Relaxed point defects in Na2ThGa2Si3O12 (I41/acd)

Each is one defect in a periodic cell, named by the atoms that it adds and removes. Nearby atoms may have rearranged, and its site needn't be the most stable one. Unless it was free, the lattice is the bulk crystal's, which may come from another functional.

One interstitial Na atom (Ga8Na9O48Si12Th4, net moment 0.8 μB), relaxed in r2SCAN with the lattice free:
81
Lattice="-5.9587 -5.9571 -6.2347 5.9392 -5.937 -6.2353 5.9385 -5.9859 6.2825" pbc="T T T"
O -0.508 -11.313 -10.547
Na 1.557 -11.899 -9.381
Ga 2.947 -8.928 -9.364
Ga -3.035 -8.852 -9.226
O 1.071 -9.51 -8.89
Si -0.033 -8.96 -7.809
O 3.508 -9.409 -7.426
O 1.729 -11.397 -6.762
O 0.508 -7.823 -6.757
O 5.351 -13.795 -6.705
O -0.6 -10.052 -6.717
Na 2.962 -7.371 -6.447
Na 2.915 -13.337 -6.171
Si 2.913 -10.416 -6.236
Si -3.003 -7.42 -6.216
Ga 5.864 -11.894 -6.109
O 5.36 -7.779 -5.753
O 4.087 -11.385 -5.66
O -4.189 -6.447 -5.681
O 3.52 -15.409 -5.127
O 2.33 -9.343 -5.07
O -2.397 -8.477 -5.053
Th 5.865 -14.942 -4.657
Th -0.038 -8.914 -4.679
Si 5.908 -8.88 -4.675
O 0.433 -11.307 -4.284
O -0.328 -6.51 -4.304
O 6.269 -12.547 -4.247
Na 1.761 -5.408 -4.081
O 2.458 -13.106 -3.633
O 8.333 -10.731 -3.648
O 4.781 -9.408 -3.595
O 7.031 -8.346 -3.603
O 3.362 -7.093 -3.611
O -2.392 -4.764 -3.644
Ga 2.936 -8.959 -3.154
Si 1.47 -11.914 -3.106
Na 4.341 -11.901 -3.133
Si 7.353 -11.92 -3.12
Si -1.436 -5.969 -3.128
Si 4.438 -5.939 -3.125
O -2.419 -7.168 -2.655
O 4.781 -14.39 -2.591
O 8.308 -13.116 -2.573
O 2.457 -10.719 -2.591
O -1.145 -9.528 -2.645
O 1.073 -8.44 -2.598
O 3.408 -4.76 -2.619
Na 1.629 -6.383 -2.222
O 6.273 -11.293 -1.987
O 5.454 -6.537 -1.947
O -0.422 -5.436 -1.902
Th 5.908 -8.904 -1.558
Th -0.049 -3.02 -1.576
Si -0.059 -8.991 -1.537
O 8.329 -9.3 -1.266
O 3.519 -8.459 -1.118
O 2.379 -2.494 -1.149
O 10.14 -11.391 -0.63
O 4.119 -12.435 -0.481
O 0.532 -10.082 -0.462
Si 8.952 -10.391 -0.164
O 1.751 -6.512 -0.205
Ga 5.9 -11.929 -0.118
Na 2.94 -10.504 0.005
Ga 5.923 -5.945 0.032
Na 2.894 -4.528 0.106
O 7.731 -11.412 0.182
Si 2.98 -7.505 0.155
O 5.397 -10.046 0.481
O 6.475 -7.799 0.468
O 0.49 -4.1 0.532
O 4.166 -6.488 0.606
O 2.371 -8.593 1.269
Si 5.893 -8.894 1.552
O 7.033 -9.417 2.601
O 4.787 -8.37 2.633
Ga 2.948 -2.982 3.092
Na 4.37 -6.004 3.15
O 6.427 -6.559 4.309
Ga 5.95 -6.01 6.19
